Relaxed structures from a DFT study of a Si dangling bond (backed by three Si) near the interface of ZrO2/SiO2 on Si(001)

They can include metastable forms and reference structures, such as a clean host or a free molecule. Learned potentials proposed many of the starting structures, and made any amorphous part.

A periodic cell (H3O130Si122Zr33, charge -1), relaxed in r2SCAN:
288
Lattice="10.8885 0 0 0 10.8885 0 1.0815 -0.3679 38.1182" pbc="T T T"
O 2.86 2.728 0.141
O 8.323 8.109 0.203
Si 4.039 3.853 0.301
Si 9.463 9.269 0.292
Si 1.599 1.732 0.432
Si 2.004 7.043 0.404
Si 4.103 9.38 0.438
Si 7.204 6.971 0.517
Si 7.515 1.798 0.59
Si 9.187 3.577 0.625
Si 2.829 0.049 1.631
Si 0.244 8.146 1.568
Si 8.484 0.019 1.739
Si 5.677 2.779 1.672
Si 3.034 5.458 1.741
Si 8.311 5.383 1.817
Si 5.636 8.193 1.764
Si 0.109 2.762 1.87
Si 4.272 1.376 2.997
Si 9.786 6.792 3.023
Si 1.533 9.531 3.023
Si 1.565 4.154 3.094
Si 7.035 9.57 3.072
Si 9.789 1.294 3.216
Si 6.929 4.102 3.181
Si 4.346 6.8 3.151
Si 5.629 0.024 4.407
Si 2.931 2.736 4.404
Si 2.916 8.187 4.41
Si 8.406 8.165 4.397
Si 8.352 2.704 4.465
Si 0.218 5.487 4.465
Si 0.26 10.836 4.52
Si 5.649 5.465 4.561
Si 1.609 1.37 5.819
Si 6.981 1.359 5.806
Si 4.254 4.08 5.832
Si 9.736 4.09 5.803
Si 1.571 6.845 5.809
Si 7.06 6.834 5.835
Si 4.286 9.54 5.792
Si 9.737 9.497 5.824
Si 8.361 -0.005 7.143
Si 2.954 0.015 7.193
Si 0.215 2.727 7.165
Si 5.639 2.724 7.168
Si 8.395 5.447 7.196
Si 2.913 5.473 7.166
Si 0.21 8.159 7.194
Si 5.663 8.189 7.171
Si 9.714 1.358 8.508
Si 1.566 4.115 8.525
Si 6.999 4.077 8.529
Si 4.297 6.807 8.531
Si 1.572 9.527 8.537
Si 7.028 9.546 8.539
Si 4.317 1.376 8.559
Si 9.746 6.81 8.57
Si 5.695 0.022 9.909
Si 11.051 -0.023 9.865
Si 8.345 2.702 9.889
Si 2.955 2.782 9.873
Si 5.651 5.436 9.899
Si 11.104 5.447 9.919
Si 2.96 8.186 9.9
Si 8.367 8.174 9.915
Si 1.564 1.373 11.108
Si 9.687 4.085 11.225
Si 7.027 1.356 11.334
Si 4.32 4.095 11.319
Si 1.591 6.824 11.258
Si 6.983 6.814 11.26
Si 4.36 9.539 11.252
Si 9.701 9.538 11.312
Si 2.984 0.107 12.452
Si 11.066 2.658 12.462
Si 2.981 5.525 12.646
Si 8.344 5.464 12.604
Si 11.122 8.187 12.62
Si 5.657 2.7 12.718
Si 5.699 8.197 12.685
Si 8.31 -0.055 12.752
Si 1.546 4.038 13.74
Si 1.696 9.612 13.784
Si 4.326 1.233 14.029
Si 9.784 1.325 13.954
Si 9.732 6.829 13.964
Si 7.012 4.12 14.054
Si 4.253 6.953 14.089
Si 6.929 9.531 14.236
Si 2.66 2.5 15.079
Si 10.947 5.191 15.09
Si 0.569 0.193 15.182
Si 8.737 2.98 15.212
Si 5.854 5.781 15.327
Si 3.36 8.86 15.261
Si 8.222 7.885 15.474
O 1.568 1.406 15.639
Si 5.157 10.48 15.559
O 9.855 4.093 15.713
O 7.071 6.767 15.793
H 0.845 5.816 16.178
O 3.066 3.337 16.425
O 8.194 2.215 16.557
O 11.198 10.264 16.591
O 5.129 5.409 16.747
O 2.484 8.648 16.693
O 8.902 8.117 16.976
Si 1.293 9.362 17.535
Si 7.878 2.741 18.044
Si 2.599 3.394 17.965
O 6.492 3.571 17.968
O 10.03 5.937 18.021
O 1.078 4 18.101
Si 5.315 4.662 18.15
Si 9.785 7.531 18.205
O 11.224 8.264 18.253
O 2.665 1.917 18.6
O 9.239 3.498 18.553
O 3.83 4.217 18.665
Si 10.515 4.522 18.657
O 1.968 10.258 18.712
O 7.499 1.533 19.027
O 5.921 5.6 19.337
Si 2.067 0.758 19.524
O 9.01 7.762 19.655
O 0.568 1.263 19.931
O 6.658 10.118 20.031
O 10.75 4.773 20.239
Si 7.547 0.577 20.303
O 9.129 0.246 20.527
Si 6.373 5.207 20.839
O 2.943 0.576 20.879
Si 10.406 1.027 21.106
O 7.828 4.573 21.12
Si 9.198 8.013 21.245
Zr 5.97 8.821 21.327
O 5.3 4.152 21.489
O 6.346 6.666 21.569
O 10.375 8.97 21.622
O 7.076 1.242 21.697
O 3.267 5.754 21.74
Zr 9.736 4.478 21.838
O 10.04 2.413 21.936
O 4.127 8.237 21.983
O 9.336 6.613 22.117
O 7.848 8.594 22.061
O 2.86 3.144 22.199
Si 3.909 4.357 22.248
O 1.534 7.656 22.246
O 11.082 0.29 22.393
Si 3.01 7.169 22.462
O 5.348 10.31 22.624
Zr 3.162 1.02 22.788
O 11.307 4.816 23.201
Zr 0.68 9.222 23.189
Zr 7.583 6.633 23.376
O 2.576 9.956 23.361
Zr 6.589 0.863 23.589
O 4.893 1.959 23.662
O 1.629 1.807 23.823
O 3.872 4.574 23.909
O 6.471 5.009 23.923
Zr 10.442 1.541 24.026
O 8.865 4.874 23.998
O 8.423 1.999 24.079
O 3.335 7.182 24.132
O 5.886 7.614 24.132
Zr 1.862 3.826 24.218
Zr 4.438 9.196 24.204
Zr 10.428 6.022 24.809
O 11.462 7.836 24.775
O 10.64 10.608 24.828
O 8.723 7.458 24.854
O 6.253 10.143 24.949
Zr 7.533 3.623 25.131
Zr 5.032 5.932 25.085
O 3.736 0.304 25.179
O 10.992 3.088 25.33
O 6.594 1.677 25.628
O 1.382 5.467 25.556
Zr 4.543 2.204 25.812
O 2.719 3.029 25.989
O 5.601 4.012 26.056
Zr 2.139 7.305 26.127
O 3.728 8.743 26.129
O 6.704 6.273 26.443
O 3.76 6.013 26.637
O 8.601 9.769 26.613
O 9.781 6 26.697
Zr 6.803 -0.223 26.843
Zr 8.301 7.591 26.867
Zr 10.522 10.41 26.903
O 1.483 0.785 26.993
O 8.009 3.746 27.043
O 1.298 9.127 27.001
Zr 3.048 10.458 27.018
O 9.935 1.462 27.143
Zr 0.945 2.737 27.234
O 4.729 0.885 27.466
O 6.478 8.838 27.687
Zr 6.507 4.907 28.02
O 9.988 7.965 28.118
O 1.871 6.848 28.187
O 7.284 1.125 28.313
O 10.407 3.931 28.324
O 2.259 3.753 28.449
Zr 8.91 2.483 28.548
O 4.91 3.664 28.599
Zr 3.364 5.464 28.64
O 8.035 6.189 28.679
Zr 9.973 5.883 28.878
O 5.214 6.392 28.995
O 2.829 9.652 29.004
O 10.623 10.344 29.024
Zr 0.852 8.526 29.127
Zr 5.613 1.862 29.357
O 0.872 1.883 29.525
Zr 5.782 8.334 29.542
O 7.308 3.458 29.561
O 5.417 10.504 29.837
O 3.715 1.5 30.028
O 11.046 6.98 30.275
Zr 2.336 2.961 30.365
O 9.241 1.854 30.46
O 2.859 5.114 30.53
O 7.398 8.218 30.551
Zr 3.591 10.353 30.688
Zr 10.888 0.488 30.766
O 9.559 4.651 30.916
O 0.981 9.386 31.048
O 4.44 8.482 31.086
O 5.849 2.492 31.422
Zr 7.925 3.247 31.58
O 1.95 0.893 31.789
O 1.054 3.683 31.868
Si 7.707 8.417 32.125
O 3.525 3.393 32.234
Si 10.58 4.513 32.151
O 7.072 4.951 32.252
Zr 11.174 7.909 32.336
O 2.421 7.224 32.449
O 9.173 7.872 32.398
O 9.873 0.064 32.472
O 7.442 9.961 32.505
Si 4.839 2.601 32.698
Zr 2.527 5.188 32.659
O 7.818 1.71 32.828
O 11.227 5.839 32.795
O 3.185 9.852 32.895
O 6.515 7.594 32.951
Si 8.401 0.242 33.122
O 4.26 1.124 33.078
Si 2.742 0.496 33.176
O 4.739 5.945 33.169
Zr 4.078 7.978 33.18
O 9.764 3.614 33.269
Si 6.386 5.944 33.291
O 5.446 3.315 34.035
O 11.195 8.736 34.144
O 1.917 0.796 34.497
O 2.416 5.213 34.622
O 8.258 0.066 34.744
O 7.199 5.832 34.699
Si 9.985 3.449 34.927
O 3.403 7.618 35.029
O 11.51 2.894 35.266
O 8.789 2.514 35.444
O 9.25 7.475 35.435
O 3.486 2.548 35.511
O 9.643 4.921 35.489
Si 1.956 1.963 35.636
Si 5.115 2.801 35.567
Si 10.743 8.15 35.574
O 6.2 1.571 35.711
Si 8.487 6.064 35.677
Si 2.425 6.457 35.657
Si 7.813 1.247 35.758
O 11.808 6.987 35.934
O 5.441 3.807 36.808
O 10.8 9.233 36.809
O 1.869 1.266 37.094
O 2.854 5.882 37.112
O 7.859 5.998 37.17
O 8.162 0.786 37.254
H 5.831 9.58 37.341
H 10.746 3.625 37.409
O 4.104 7.875 38.071

A periodic cell (H3O130Si122Zr33, net moment 1 μB), relaxed in r2SCAN:
288
Lattice="10.8885 0 0 0 10.8885 0 1.0815 -0.3679 38.1182" pbc="T T T"
O 2.858 2.736 0.156
O 8.318 8.12 0.218
Si 4.037 3.861 0.297
Si 9.461 9.277 0.29
Si 1.595 1.739 0.428
Si 2.002 7.049 0.398
Si 4.102 9.388 0.434
Si 7.201 6.977 0.515
Si 7.514 1.805 0.583
Si 9.185 3.584 0.622
Si 2.827 0.056 1.628
Si 0.243 8.152 1.563
Si 8.483 0.028 1.736
Si 5.676 2.786 1.667
Si 3.033 5.465 1.738
Si 8.31 5.389 1.814
Si 5.633 8.2 1.762
Si 0.105 2.768 1.869
Si 4.272 1.383 2.991
Si 9.785 6.799 3.018
Si 1.531 9.536 3.018
Si 1.563 4.161 3.088
Si 4.343 6.808 3.148
Si 7.034 9.579 3.067
Si 9.786 1.302 3.213
Si 6.928 4.107 3.176
Si 5.628 0.032 4.403
Si 2.93 2.742 4.395
Si 2.912 8.194 4.406
Si 8.404 8.171 4.389
Si 8.35 2.711 4.46
Si 0.216 5.493 4.459
Si 0.257 10.842 4.513
Si 5.646 5.471 4.554
Si 1.607 1.377 5.81
Si 6.98 1.368 5.802
Si 4.251 4.085 5.823
Si 9.734 4.096 5.796
Si 1.568 6.85 5.804
Si 7.058 6.841 5.826
Si 4.284 9.547 5.784
Si 9.735 9.503 5.817
Si 8.359 0.001 7.136
Si 2.951 0.022 7.183
Si 0.214 2.732 7.154
Si 5.635 2.734 7.161
Si 2.909 5.476 7.158
Si 8.393 5.454 7.186
Si 0.205 8.164 7.187
Si 5.66 8.195 7.16
Si 4.313 1.383 8.549
Si 9.714 1.365 8.499
Si 1.561 4.119 8.517
Si 6.998 4.087 8.522
Si 4.293 6.814 8.518
Si 1.57 9.533 8.525
Si 7.025 9.551 8.529
Si 9.742 6.812 8.563
Si 5.691 0.029 9.897
Si 11.053 -0.017 9.853
Si 8.347 2.712 9.877
Si 2.952 2.787 9.864
Si 5.647 5.45 9.888
Si 11.096 5.447 9.912
Si 2.951 8.186 9.887
Si 8.362 8.18 9.905
Si 1.554 1.386 11.102
Si 9.68 4.09 11.226
Si 1.583 6.825 11.248
Si 4.352 9.543 11.233
Si 7.026 1.364 11.314
Si 4.315 4.108 11.301
Si 6.985 6.819 11.255
Si 9.703 9.54 11.292
Si 2.96 0.092 12.435
Si 11.057 2.662 12.465
Si 2.963 5.516 12.636
Si 8.336 5.465 12.609
Si 11.103 8.177 12.608
Si 8.332 -0.03 12.724
Si 5.679 2.736 12.688
Si 5.675 8.191 12.673
Si 1.528 4.043 13.746
Si 1.657 9.613 13.776
Si 4.282 1.32 13.963
Si 9.783 1.332 13.964
Si 9.732 6.817 13.967
Si 7.013 4.125 14.069
Si 4.252 6.915 14.082
Si 7.017 9.489 14.188
Si 2.623 2.522 15.104
Si 10.939 5.187 15.109
Si 0.554 0.189 15.199
Si 8.728 2.974 15.232
Si 3.261 8.76 15.244
Si 5.069 10.367 15.193
Si 5.848 5.769 15.353
Si 8.243 7.85 15.499
O 1.568 1.393 15.646
O 9.846 4.089 15.719
O 7.055 6.774 15.803
H 0.843 5.816 16.189
O 3.055 3.337 16.442
O 8.179 2.201 16.565
O 11.194 10.25 16.598
O 2.476 8.639 16.711
O 5.108 5.416 16.763
O 8.908 8.111 16.986
Si 1.28 9.36 17.565
O 6.482 3.574 17.942
Si 2.588 3.39 17.991
O 10.027 5.928 18.018
Si 7.865 2.739 18.059
O 1.067 3.994 18.108
Si 5.309 4.663 18.169
Si 9.78 7.518 18.231
O 11.22 8.255 18.265
O 9.231 3.491 18.548
O 2.659 1.905 18.6
O 3.825 4.211 18.677
Si 10.505 4.517 18.679
O 1.976 10.26 18.715
O 7.46 1.531 19.027
O 5.926 5.597 19.342
Si 2.064 0.757 19.552
O 8.996 7.755 19.66
O 11.452 1.253 19.94
O 6.64 10.116 20.03
O 10.741 4.777 20.25
Si 7.531 0.573 20.312
O 9.119 0.256 20.502
O 2.946 0.574 20.891
Si 6.379 5.215 20.853
Si 10.39 1.027 21.113
O 7.832 4.571 21.112
Si 9.198 8.019 21.255
Zr 5.967 8.832 21.36
O 5.303 4.162 21.493
O 6.359 6.679 21.568
O 10.391 8.968 21.593
O 7.073 1.236 21.705
O 3.267 5.757 21.74
O 10.031 2.419 21.93
Zr 9.73 4.479 21.864
O 4.12 8.24 21.961
O 9.331 6.619 22.12
O 7.859 8.613 22.072
O 2.87 3.143 22.203
O 1.531 7.655 22.247
Si 3.911 4.363 22.257
O 11.045 0.286 22.402
Si 3.009 7.173 22.462
O 5.33 10.328 22.639
Zr 3.173 1.024 22.813
O 11.308 4.819 23.204
Zr 0.676 9.221 23.19
Zr 7.587 6.651 23.393
O 2.566 9.957 23.362
Zr 6.589 0.87 23.61
O 4.9 1.974 23.678
O 1.622 1.807 23.815
O 3.87 4.586 23.914
O 6.473 5.025 23.921
Zr 10.437 1.54 24.041
O 8.866 4.881 23.998
O 8.419 2.007 24.08
O 3.339 7.195 24.13
O 5.884 7.634 24.12
Zr 1.862 3.828 24.224
Zr 4.427 9.208 24.221
Zr 10.43 6.024 24.823
O 11.463 7.837 24.775
O 10.639 10.608 24.836
O 8.729 7.468 24.863
O 6.249 10.151 24.958
Zr 7.529 3.631 25.136
Zr 5.032 5.943 25.086
O 3.73 0.312 25.173
O 10.993 3.094 25.332
O 6.597 1.683 25.641
O 1.386 5.47 25.561
Zr 4.546 2.213 25.831
O 2.718 3.029 25.989
O 5.6 4.022 26.049
Zr 2.138 7.309 26.133
O 3.727 8.75 26.137
O 6.706 6.278 26.439
O 3.762 6.02 26.638
O 8.598 9.774 26.619
O 9.783 6.002 26.705
Zr 6.799 -0.223 26.858
Zr 8.3 7.598 26.88
Zr 10.518 10.415 26.912
O 1.48 0.79 26.995
O 8.008 3.753 27.044
O 1.294 9.13 27.004
Zr 3.041 10.464 27.026
O 9.932 1.468 27.142
Zr 0.942 2.742 27.241
O 4.727 0.88 27.468
O 6.481 8.834 27.692
Zr 6.506 4.913 28.021
O 9.986 7.969 28.126
O 1.871 6.853 28.191
O 7.283 1.128 28.321
O 10.404 3.936 28.33
O 2.26 3.754 28.45
Zr 8.908 2.487 28.553
O 4.912 3.658 28.586
Zr 3.362 5.467 28.641
O 8.031 6.195 28.681
Zr 9.97 5.885 28.887
O 5.214 6.39 28.997
O 2.824 9.659 29.006
O 10.621 10.348 29.029
Zr 0.85 8.53 29.132
Zr 5.613 1.866 29.363
O 0.87 1.887 29.526
Zr 5.782 8.332 29.549
O 7.306 3.465 29.563
O 5.415 10.503 29.836
O 3.716 1.504 30.032
O 11.047 6.984 30.281
Zr 2.333 2.964 30.369
O 9.239 1.86 30.465
O 2.86 5.115 30.531
O 7.398 8.218 30.556
Zr 3.591 10.356 30.69
Zr 10.886 0.493 30.77
O 9.556 4.658 30.919
O 4.436 8.483 31.088
O 0.978 9.391 31.052
O 5.848 2.497 31.425
Zr 7.923 3.252 31.583
O 1.949 0.898 31.792
O 1.052 3.689 31.87
Si 7.705 8.421 32.13
O 3.522 3.397 32.238
Si 10.578 4.52 32.153
O 7.07 4.956 32.255
Zr 11.171 7.914 32.338
O 9.171 7.878 32.407
O 9.87 0.069 32.475
O 2.419 7.229 32.452
O 7.438 9.967 32.507
Si 4.837 2.606 32.7
Zr 2.525 5.193 32.659
O 7.816 1.716 32.834
O 11.225 5.844 32.801
O 3.184 9.857 32.897
O 6.511 7.6 32.956
Si 8.398 0.246 33.123
O 4.259 1.13 33.085
Si 2.741 0.501 33.178
O 4.736 5.949 33.173
Zr 4.077 7.983 33.181
O 9.761 3.62 33.272
Si 6.382 5.949 33.293
O 5.444 3.32 34.037
O 11.198 8.74 34.148
O 1.917 0.801 34.5
O 2.41 5.215 34.625
O 8.255 0.069 34.746
O 7.197 5.836 34.702
Si 9.982 3.454 34.927
O 3.401 7.622 35.033
O 11.506 2.899 35.273
O 9.25 7.48 35.444
O 8.789 2.519 35.451
O 3.484 2.554 35.522
O 9.641 4.924 35.496
Si 1.953 1.969 35.635
Si 5.113 2.806 35.566
Si 10.744 8.154 35.575
O 6.198 1.578 35.718
Si 8.486 6.068 35.675
Si 2.422 6.461 35.655
Si 7.811 1.252 35.755
O 11.807 6.994 35.948
O 5.439 3.812 36.811
O 10.796 9.239 36.812
O 1.865 1.273 37.097
O 2.854 5.884 37.113
O 7.857 6.005 37.173
O 8.158 0.789 37.255
H 5.833 9.589 37.34
H 10.755 3.639 37.413
O 4.102 7.882 38.076

A periodic cell (H3O130Si122Zr33, charge +1), relaxed in r2SCAN:
288
Lattice="10.8885 0 0 0 10.8885 0 1.0815 -0.3679 38.1182" pbc="T T T"
O 2.848 2.748 0.177
O 8.308 8.133 0.237
Si 4.032 3.869 0.292
Si 9.456 9.285 0.282
Si 1.585 1.748 0.424
Si 1.997 7.054 0.389
Si 4.095 9.398 0.427
Si 7.193 6.985 0.509
Si 7.51 1.813 0.573
Si 9.18 3.595 0.614
Si 2.818 0.065 1.624
Si 0.236 8.158 1.558
Si 8.478 0.038 1.732
Si 5.671 2.793 1.664
Si 3.027 5.475 1.737
Si 8.302 5.397 1.811
Si 5.624 8.211 1.76
Si 0.094 2.778 1.869
Si 4.263 1.392 2.984
Si 9.776 6.808 3.01
Si 1.521 9.546 3.01
Si 1.555 4.172 3.082
Si 4.332 6.82 3.145
Si 7.026 9.593 3.059
Si 9.775 1.312 3.211
Si 6.918 4.118 3.172
Si 5.619 0.047 4.4
Si 2.921 2.751 4.389
Si 2.899 8.205 4.404
Si 8.394 8.182 4.382
Si 0.247 -0.038 4.507
Si 8.339 2.723 4.459
Si 0.205 5.504 4.455
Si 5.635 5.481 4.55
Si 1.597 1.387 5.8
Si 6.966 1.387 5.802
Si 4.238 4.097 5.817
Si 9.725 4.106 5.791
Si 1.552 6.86 5.801
Si 7.047 6.852 5.817
Si 9.721 9.515 5.808
Si 4.276 9.558 5.776
Si 8.343 0.013 7.125
Si 0.204 2.741 7.149
Si 2.942 0.032 7.172
Si 5.625 2.759 7.169
Si 2.894 5.484 7.152
Si 8.381 5.467 7.18
Si 5.649 8.204 7.154
Si 11.073 8.176 7.186
Si 4.301 1.391 8.539
Si 9.7 1.371 8.485
Si 1.551 4.125 8.513
Si 6.996 4.112 8.531
Si 4.283 6.818 8.507
Si 1.563 9.541 8.511
Si 7.016 9.559 8.519
Si 9.728 6.815 8.561
Si 11.04 -0.011 9.832
Si 5.684 0.036 9.886
Si 8.343 2.722 9.875
Si 2.945 2.793 9.857
Si 5.638 5.485 9.908
Si 11.081 5.45 9.911
Si 2.934 8.182 9.873
Si 8.347 8.194 9.909
Si 1.511 1.414 11.079
Si 9.649 4.118 11.231
Si 1.569 6.825 11.241
Si 4.312 9.568 11.203
Si 7.016 1.373 11.303
Si 4.309 4.112 11.291
Si 6.97 6.867 11.288
Si 9.709 9.542 11.275
Si 2.897 0.097 12.393
Si 11.035 2.681 12.47
Si 2.946 5.502 12.62
Si 8.306 5.476 12.632
Si 11.088 8.17 12.605
Si 8.35 -0.013 12.694
Si 5.683 2.749 12.679
Si 5.602 8.271 12.74
Si 1.551 4.014 13.749
Si 1.657 9.589 13.764
Si 4.282 1.29 13.895
Si 9.799 1.316 13.964
Si 9.755 6.78 13.972
Si 7.021 4.101 14.092
Si 4.239 6.855 14.091
Si 7.152 9.489 14.218
Si 5.056 10.21 14.871
Si 2.633 2.48 15.119
Si 10.967 5.15 15.125
Si 0.559 0.154 15.21
Si 3.225 8.673 15.232
Si 8.741 2.94 15.251
Si 5.855 5.742 15.372
Si 8.29 7.794 15.525
O 1.566 1.366 15.643
O 9.857 4.065 15.714
O 7.042 6.786 15.783
H 0.859 5.799 16.2
O 3.081 3.293 16.442
O 8.198 2.163 16.576
O 11.196 10.218 16.602
O 2.499 8.653 16.714
O 5.107 5.419 16.775
O 8.934 8.066 17.002
Si 1.288 9.347 17.588
O 6.518 3.585 17.895
Si 2.61 3.356 18.002
O 10.054 5.891 18.02
Si 7.88 2.722 18.072
O 1.092 3.966 18.099
Si 5.333 4.65 18.179
Si 9.808 7.476 18.257
O 11.248 8.215 18.261
O 9.259 3.457 18.542
O 2.681 1.869 18.597
O 3.852 4.177 18.672
Si 10.532 4.482 18.697
O 1.978 10.247 18.727
O 7.431 1.537 19.043
O 5.947 5.578 19.346
Si 2.08 0.742 19.578
O 9.018 7.727 19.666
O 0.584 1.252 19.953
O 6.652 10.103 20.032
Si 7.538 0.561 20.32
O 10.77 4.747 20.258
O 9.135 0.263 20.468
O 2.967 0.556 20.905
Si 6.401 5.207 20.865
Si 10.395 1.023 21.118
O 7.854 4.559 21.102
Si 9.218 8.009 21.264
Zr 5.98 8.829 21.383
O 5.321 4.155 21.498
O 6.385 6.675 21.566
O 10.417 8.96 21.571
O 7.098 1.213 21.72
O 3.284 5.746 21.74
O 10.036 2.414 21.93
Zr 9.745 4.47 21.882
O 4.13 8.23 21.939
O 9.35 6.61 22.125
O 7.883 8.611 22.076
O 2.893 3.131 22.207
O 1.544 7.645 22.244
Si 3.928 4.355 22.264
O 11.033 0.273 22.408
Si 3.024 7.166 22.457
O 5.334 10.327 22.65
Zr 3.195 1.018 22.835
O 11.325 4.813 23.206
Zr 0.688 9.21 23.189
Zr 7.604 6.652 23.404
O 2.575 9.947 23.363
Zr 6.604 0.861 23.629
O 4.919 1.974 23.689
O 1.63 1.797 23.812
O 3.882 4.582 23.919
O 6.488 5.026 23.92
O 8.881 4.873 23.997
Zr 10.447 1.528 24.053
O 8.431 2.002 24.087
O 3.355 7.194 24.125
O 5.897 7.637 24.109
Zr 1.876 3.819 24.23
Zr 4.434 9.205 24.232
Zr 10.444 6.016 24.832
O 11.477 7.827 24.773
O 10.653 10.597 24.841
O 8.746 7.464 24.868
O 6.256 10.146 24.97
Zr 7.54 3.627 25.14
Zr 5.045 5.943 25.086
O 3.736 0.312 25.168
O 11.005 3.09 25.334
O 1.4 5.463 25.565
O 6.611 1.678 25.653
Zr 4.56 2.213 25.845
O 2.728 3.021 25.991
O 5.612 4.021 26.046
Zr 2.149 7.304 26.136
O 3.737 8.747 26.142
O 6.717 6.276 26.436
O 3.775 6.018 26.638
O 8.605 9.769 26.624
O 9.794 5.996 26.71
Zr 6.807 -0.23 26.871
Zr 8.31 7.595 26.887
Zr 10.524 10.409 26.917
O 1.486 0.786 26.998
O 8.018 3.75 27.046
O 1.302 9.124 27.005
Zr 3.046 10.461 27.029
O 9.938 1.465 27.141
Zr 0.949 2.737 27.246
O 4.735 0.871 27.471
O 6.493 8.823 27.698
Zr 6.514 4.91 28.021
O 9.996 7.964 28.129
O 1.881 6.847 28.192
O 7.291 1.121 28.33
O 10.412 3.931 28.335
O 2.269 3.748 28.453
Zr 8.915 2.482 28.555
O 4.921 3.646 28.575
Zr 3.369 5.461 28.642
O 8.039 6.192 28.682
Zr 9.977 5.88 28.892
O 5.222 6.381 28.999
O 2.829 9.656 29.006
O 10.628 10.344 29.032
Zr 0.86 8.526 29.134
Zr 5.62 1.862 29.366
O 0.875 1.882 29.528
O 7.312 3.462 29.565
Zr 5.788 8.325 29.552
O 5.42 10.496 29.836
O 3.723 1.5 30.037
O 11.054 6.981 30.286
Zr 2.337 2.958 30.372
O 9.245 1.859 30.469
O 2.867 5.112 30.533
O 7.404 8.212 30.561
Zr 3.596 10.351 30.69
Zr 10.891 0.49 30.773
O 9.559 4.658 30.922
O 4.439 8.478 31.092
O 0.987 9.389 31.053
O 5.853 2.496 31.428
Zr 7.927 3.251 31.583
O 1.954 0.898 31.795
O 1.055 3.69 31.871
Si 7.709 8.42 32.134
O 3.524 3.395 32.242
Si 10.582 4.52 32.154
O 7.074 4.954 32.259
Zr 11.174 7.912 32.334
O 9.175 7.878 32.416
O 9.875 0.065 32.479
O 2.422 7.229 32.455
O 7.441 9.966 32.509
Si 4.84 2.605 32.7
Zr 2.528 5.193 32.656
O 7.821 1.717 32.842
O 11.228 5.844 32.804
O 3.191 9.857 32.901
O 6.514 7.599 32.96
Si 8.402 0.245 33.122
O 4.263 1.133 33.097
Si 2.747 0.501 33.18
O 4.738 5.947 33.176
Zr 4.081 7.982 33.179
O 9.764 3.622 33.275
Si 6.384 5.949 33.293
O 5.446 3.323 34.039
O 11.206 8.738 34.15
O 1.92 0.802 34.503
O 2.408 5.213 34.627
O 8.257 0.068 34.748
O 7.197 5.836 34.706
Si 9.983 3.456 34.926
O 3.404 7.622 35.038
O 11.506 2.902 35.281
O 8.793 2.52 35.461
O 3.486 2.555 35.535
O 9.641 4.924 35.505
O 9.252 7.481 35.453
Si 1.953 1.973 35.631
Si 5.113 2.808 35.562
Si 2.423 6.462 35.65
Si 10.748 8.153 35.571
Si 7.812 1.254 35.749
O 6.199 1.583 35.726
Si 8.487 6.069 35.672
O 11.811 6.998 35.963
O 5.436 3.815 36.813
O 10.792 9.243 36.812
O 1.859 1.28 37.1
O 2.856 5.883 37.113
O 7.855 6.01 37.174
O 8.153 0.79 37.255
H 5.828 9.601 37.337
H 10.762 3.66 37.414
O 4.093 7.893 38.081
